Relaxed structures from a DFT study of SiH3Cl adsorbed on Ir(111)

They can include metastable forms and reference structures, such as a clean host or a free molecule. Learned potentials proposed many of the starting structures, and made any amorphous part.

A slab (ClH3Ir96Si), relaxed in rev-vdW-DF2 with the first 64 atoms held:
101
Lattice="10.9144 0 0 -5.4572 9.4522 0 0 0 30" pbc="T T F"
Ir 1.364 0.788 6
Ir 4.093 0.788 6
Ir 6.822 0.788 6
Ir 9.55 0.788 6
Ir 0 3.151 6
Ir 2.729 3.151 6
Ir 5.457 3.151 6
Ir 8.186 3.151 6
Ir -1.364 5.514 6
Ir 1.364 5.514 6
Ir 4.093 5.514 6
Ir 6.822 5.514 6
Ir -2.729 7.877 6
Ir 0 7.877 6
Ir 2.729 7.877 6
Ir 5.457 7.877 6
Ir 0 0 8.228
Ir 2.729 0 8.228
Ir 5.457 0 8.228
Ir 8.186 0 8.228
Ir -1.364 2.363 8.228
Ir 1.364 2.363 8.228
Ir 4.093 2.363 8.228
Ir 6.822 2.363 8.228
Ir -2.729 4.726 8.228
Ir 0 4.726 8.228
Ir 2.729 4.726 8.228
Ir 5.457 4.726 8.228
Ir -4.093 7.089 8.228
Ir -1.364 7.089 8.228
Ir 1.364 7.089 8.228
Ir 4.093 7.089 8.228
Ir 0 1.575 10.456
Ir 2.729 1.575 10.456
Ir 5.457 1.575 10.456
Ir 8.186 1.575 10.456
Ir -1.364 3.938 10.456
Ir 1.364 3.938 10.456
Ir 4.093 3.938 10.456
Ir 6.822 3.938 10.456
Ir -2.729 6.301 10.456
Ir 0 6.301 10.456
Ir 2.729 6.301 10.456
Ir 5.457 6.301 10.456
Ir -4.093 8.665 10.456
Ir -1.364 8.665 10.456
Ir 1.364 8.665 10.456
Ir 4.093 8.665 10.456
Ir 1.364 0.788 12.684
Ir 4.093 0.788 12.684
Ir 6.822 0.788 12.684
Ir 9.55 0.788 12.684
Ir 0 3.151 12.684
Ir 2.729 3.151 12.684
Ir 5.457 3.151 12.684
Ir 8.186 3.151 12.684
Ir -1.364 5.514 12.684
Ir 1.364 5.514 12.684
Ir 4.093 5.514 12.684
Ir 6.822 5.514 12.684
Ir -2.729 7.877 12.684
Ir 0 7.877 12.684
Ir 2.729 7.877 12.684
Ir 5.457 7.877 12.684
Ir 0.019 0.02 14.915
Ir 2.725 0.02 14.91
Ir 5.458 -0.001 14.887
Ir 8.196 -0.001 14.888
Ir -1.339 2.362 14.91
Ir 1.367 2.361 14.933
Ir 4.074 2.356 14.91
Ir 6.823 2.358 14.903
Ir -2.716 4.719 14.895
Ir 0.013 4.704 14.91
Ir 2.72 4.699 14.916
Ir 5.447 4.715 14.894
Ir -4.089 7.103 14.894
Ir -1.359 7.09 14.903
Ir 1.37 7.08 14.887
Ir 4.094 7.088 14.9
Ir 5.51 1.571 17.074
Ir 8.158 1.569 17.071
Ir 6.829 3.942 17.075
Ir -1.401 3.959 17.076
Ir 4.144 3.952 17.077
Ir -2.728 6.292 17.075
Ir -0.009 6.328 17.07
Ir 2.762 6.322 17.07
Ir 5.475 6.291 17.076
Ir -4.08 8.613 17.077
Ir -1.334 8.621 17.075
Ir 4.091 8.624 17.07
Ir 1.38 8.655 17.072
Ir -0.092 1.517 17.253
Ir 2.85 1.505 17.257
Ir 1.369 4.046 17.253
H 3.436 1.167 18.717
H 10.206 1.224 18.711
H 1.314 4.723 18.712
Si 1.385 2.351 18.824
Cl 1.384 2.353 20.855

A slab (ClH3Ir96Si), relaxed in rev-vdW-DF2 with the first 64 atoms held:
101
Lattice="10.9144 0 0 -5.4572 9.4522 0 0 0 30" pbc="T T F"
Ir 1.364 0.788 6
Ir 4.093 0.788 6
Ir 6.822 0.788 6
Ir 9.55 0.788 6
Ir 0 3.151 6
Ir 2.729 3.151 6
Ir 5.457 3.151 6
Ir 8.186 3.151 6
Ir -1.364 5.514 6
Ir 1.364 5.514 6
Ir 4.093 5.514 6
Ir 6.822 5.514 6
Ir -2.729 7.877 6
Ir 0 7.877 6
Ir 2.729 7.877 6
Ir 5.457 7.877 6
Ir 0 0 8.228
Ir 2.729 0 8.228
Ir 5.457 0 8.228
Ir 8.186 0 8.228
Ir -1.364 2.363 8.228
Ir 1.364 2.363 8.228
Ir 4.093 2.363 8.228
Ir 6.822 2.363 8.228
Ir -2.729 4.726 8.228
Ir 0 4.726 8.228
Ir 2.729 4.726 8.228
Ir 5.457 4.726 8.228
Ir -4.093 7.089 8.228
Ir -1.364 7.089 8.228
Ir 1.364 7.089 8.228
Ir 4.093 7.089 8.228
Ir 0 1.575 10.456
Ir 2.729 1.575 10.456
Ir 5.457 1.575 10.456
Ir 8.186 1.575 10.456
Ir -1.364 3.938 10.456
Ir 1.364 3.938 10.456
Ir 4.093 3.938 10.456
Ir 6.822 3.938 10.456
Ir -2.729 6.301 10.456
Ir 0 6.301 10.456
Ir 2.729 6.301 10.456
Ir 5.457 6.301 10.456
Ir -4.093 8.665 10.456
Ir -1.364 8.665 10.456
Ir 1.364 8.665 10.456
Ir 4.093 8.665 10.456
Ir 1.364 0.788 12.684
Ir 4.093 0.788 12.684
Ir 6.822 0.788 12.684
Ir 9.55 0.788 12.684
Ir 0 3.151 12.684
Ir 2.729 3.151 12.684
Ir 5.457 3.151 12.684
Ir 8.186 3.151 12.684
Ir -1.364 5.514 12.684
Ir 1.364 5.514 12.684
Ir 4.093 5.514 12.684
Ir 6.822 5.514 12.684
Ir -2.729 7.877 12.684
Ir 0 7.877 12.684
Ir 2.729 7.877 12.684
Ir 5.457 7.877 12.684
Ir -1.361 2.368 14.89
Ir 1.374 2.356 14.897
Ir 4.103 2.354 14.893
Ir 6.825 2.361 14.91
Ir -2.723 4.73 14.906
Ir -0.005 4.741 14.913
Ir 2.734 4.723 14.893
Ir 5.47 4.721 14.893
Ir -4.073 7.083 14.902
Ir -1.367 7.09 14.942
Ir 1.348 7.085 14.913
Ir 4.103 7.084 14.897
Ir -5.441 9.442 14.897
Ir -2.714 9.437 14.902
Ir -0.001 9.444 14.906
Ir 2.725 9.446 14.89
Ir 0.008 1.564 17.075
Ir 2.71 1.599 17.067
Ir 5.485 1.598 17.11
Ir 8.215 1.558 17.075
Ir -1.33 3.886 17.065
Ir 1.384 3.919 17.072
Ir 4.099 3.934 17.079
Ir 6.815 3.902 17.11
Ir 0.063 6.264 17.144
Ir 2.755 6.293 17.072
Ir 5.427 6.304 17.067
Ir -4.109 8.673 17.085
Ir 1.426 8.66 17.065
Ir 4.106 8.662 17.075
Ir -2.762 6.27 17.233
Ir -1.354 8.707 17.232
H 4.812 0.345 18.357
H 7.56 5.113 18.358
Si -1.899 7.397 19.06
Cl -0.098 6.356 19.727
H -2.521 7.759 20.365

A slab (ClH3Ir96Si), relaxed in rev-vdW-DF2 with the first 64 atoms held:
101
Lattice="10.9144 0 0 -5.4572 9.4522 0 0 0 30" pbc="T T F"
Ir 1.364 0.788 6
Ir 4.093 0.788 6
Ir 6.822 0.788 6
Ir 9.55 0.788 6
Ir 0 3.151 6
Ir 2.729 3.151 6
Ir 5.457 3.151 6
Ir 8.186 3.151 6
Ir -1.364 5.514 6
Ir 1.364 5.514 6
Ir 4.093 5.514 6
Ir 6.822 5.514 6
Ir -2.729 7.877 6
Ir 0 7.877 6
Ir 2.729 7.877 6
Ir 5.457 7.877 6
Ir 0 0 8.228
Ir 2.729 0 8.228
Ir 5.457 0 8.228
Ir 8.186 0 8.228
Ir -1.364 2.363 8.228
Ir 1.364 2.363 8.228
Ir 4.093 2.363 8.228
Ir 6.822 2.363 8.228
Ir -2.729 4.726 8.228
Ir 0 4.726 8.228
Ir 2.729 4.726 8.228
Ir 5.457 4.726 8.228
Ir -4.093 7.089 8.228
Ir -1.364 7.089 8.228
Ir 1.364 7.089 8.228
Ir 4.093 7.089 8.228
Ir 0 1.575 10.456
Ir 2.729 1.575 10.456
Ir 5.457 1.575 10.456
Ir 8.186 1.575 10.456
Ir -1.364 3.938 10.456
Ir 1.364 3.938 10.456
Ir 4.093 3.938 10.456
Ir 6.822 3.938 10.456
Ir -2.729 6.301 10.456
Ir 0 6.301 10.456
Ir 2.729 6.301 10.456
Ir 5.457 6.301 10.456
Ir -4.093 8.665 10.456
Ir -1.364 8.665 10.456
Ir 1.364 8.665 10.456
Ir 4.093 8.665 10.456
Ir 1.364 0.788 12.684
Ir 4.093 0.788 12.684
Ir 6.822 0.788 12.684
Ir 9.55 0.788 12.684
Ir 0 3.151 12.684
Ir 2.729 3.151 12.684
Ir 5.457 3.151 12.684
Ir 8.186 3.151 12.684
Ir -1.364 5.514 12.684
Ir 1.364 5.514 12.684
Ir 4.093 5.514 12.684
Ir 6.822 5.514 12.684
Ir -2.729 7.877 12.684
Ir 0 7.877 12.684
Ir 2.729 7.877 12.684
Ir 5.457 7.877 12.684
Ir 0.016 0.016 14.915
Ir 2.735 0.007 14.904
Ir -1.34 2.364 14.914
Ir 1.376 2.368 14.936
Ir 4.083 2.354 14.902
Ir 6.817 2.359 14.896
Ir -2.719 4.725 14.892
Ir 0.007 4.723 14.902
Ir 2.723 4.708 14.905
Ir 5.447 4.716 14.895
Ir -4.085 7.097 14.891
Ir -1.358 7.093 14.908
Ir 1.367 7.078 14.896
Ir 4.091 7.082 14.894
Ir -0.003 9.45 14.894
Ir 2.732 9.449 14.892
Ir -0.037 1.548 17.137
Ir 5.51 1.58 17.072
Ir 8.185 1.565 17.07
Ir -1.404 3.941 17.068
Ir 4.134 3.948 17.083
Ir 6.83 3.936 17.075
Ir -2.735 6.29 17.073
Ir -0.004 6.329 17.111
Ir 2.771 6.322 17.07
Ir 5.473 6.291 17.076
Ir -4.101 8.621 17.067
Ir -1.331 8.626 17.113
Ir 4.097 8.646 17.071
Ir 1.388 8.663 17.078
Ir 2.788 1.542 17.24
Ir 1.373 3.979 17.234
H 3.395 0.409 18.366
H 0.675 5.084 18.353
Si 1.926 2.674 19.063
Cl 0.127 1.636 19.733
H 2.557 3.037 20.363

A slab (ClH3Ir96Si), relaxed in rev-vdW-DF2 with the first 64 atoms held:
101
Lattice="10.9144 0 0 -5.4572 9.4522 0 0 0 30" pbc="T T F"
Ir 1.364 0.788 6
Ir 4.093 0.788 6
Ir 6.822 0.788 6
Ir 9.55 0.788 6
Ir 0 3.151 6
Ir 2.729 3.151 6
Ir 5.457 3.151 6
Ir 8.186 3.151 6
Ir -1.364 5.514 6
Ir 1.364 5.514 6
Ir 4.093 5.514 6
Ir 6.822 5.514 6
Ir -2.729 7.877 6
Ir 0 7.877 6
Ir 2.729 7.877 6
Ir 5.457 7.877 6
Ir 0 0 8.228
Ir 2.729 0 8.228
Ir 5.457 0 8.228
Ir 8.186 0 8.228
Ir -1.364 2.363 8.228
Ir 1.364 2.363 8.228
Ir 4.093 2.363 8.228
Ir 6.822 2.363 8.228
Ir -2.729 4.726 8.228
Ir 0 4.726 8.228
Ir 2.729 4.726 8.228
Ir 5.457 4.726 8.228
Ir -4.093 7.089 8.228
Ir -1.364 7.089 8.228
Ir 1.364 7.089 8.228
Ir 4.093 7.089 8.228
Ir 0 1.575 10.456
Ir 2.729 1.575 10.456
Ir 5.457 1.575 10.456
Ir 8.186 1.575 10.456
Ir -1.364 3.938 10.456
Ir 1.364 3.938 10.456
Ir 4.093 3.938 10.456
Ir 6.822 3.938 10.456
Ir -2.729 6.301 10.456
Ir 0 6.301 10.456
Ir 2.729 6.301 10.456
Ir 5.457 6.301 10.456
Ir -4.093 8.665 10.456
Ir -1.364 8.665 10.456
Ir 1.364 8.665 10.456
Ir 4.093 8.665 10.456
Ir 1.364 0.788 12.684
Ir 4.093 0.788 12.684
Ir 6.822 0.788 12.684
Ir 9.55 0.788 12.684
Ir 0 3.151 12.684
Ir 2.729 3.151 12.684
Ir 5.457 3.151 12.684
Ir 8.186 3.151 12.684
Ir -1.364 5.514 12.684
Ir 1.364 5.514 12.684
Ir 4.093 5.514 12.684
Ir 6.822 5.514 12.684
Ir -2.729 7.877 12.684
Ir 0 7.877 12.684
Ir 2.729 7.877 12.684
Ir 5.457 7.877 12.684
Ir -1.36 2.366 14.917
Ir 1.366 2.362 14.901
Ir 4.096 2.359 14.901
Ir 6.828 2.362 14.9
Ir -2.718 4.72 14.919
Ir -0.003 4.72 14.92
Ir 2.732 4.724 14.898
Ir 5.461 4.724 14.9
Ir -4.089 7.087 14.9
Ir -1.36 7.085 14.899
Ir 1.369 7.085 14.896
Ir 4.097 7.087 14.899
Ir -5.454 9.45 14.899
Ir 0.003 9.45 14.901
Ir 2.734 9.45 14.897
Ir -2.724 9.451 14.901
Ir 0.024 1.552 17.079
Ir 2.741 1.568 17.086
Ir 5.469 1.567 17.084
Ir 8.186 1.554 17.077
Ir -1.352 3.933 17.145
Ir 1.396 3.929 17.08
Ir 4.105 3.931 17.082
Ir 6.815 3.928 17.08
Ir -2.724 6.312 17.08
Ir 0.018 6.31 17.079
Ir 2.742 6.295 17.081
Ir 5.468 6.295 17.083
Ir -4.081 8.657 17.083
Ir -1.351 8.659 17.083
Ir 1.377 8.657 17.084
Ir 4.105 8.656 17.082
Cl -1.446 3.77 19.747
H 0.933 5.43 20.147
H -1.22 6.663 20.149
Si -0.48 5.457 20.595
H -0.616 5.22 22.058
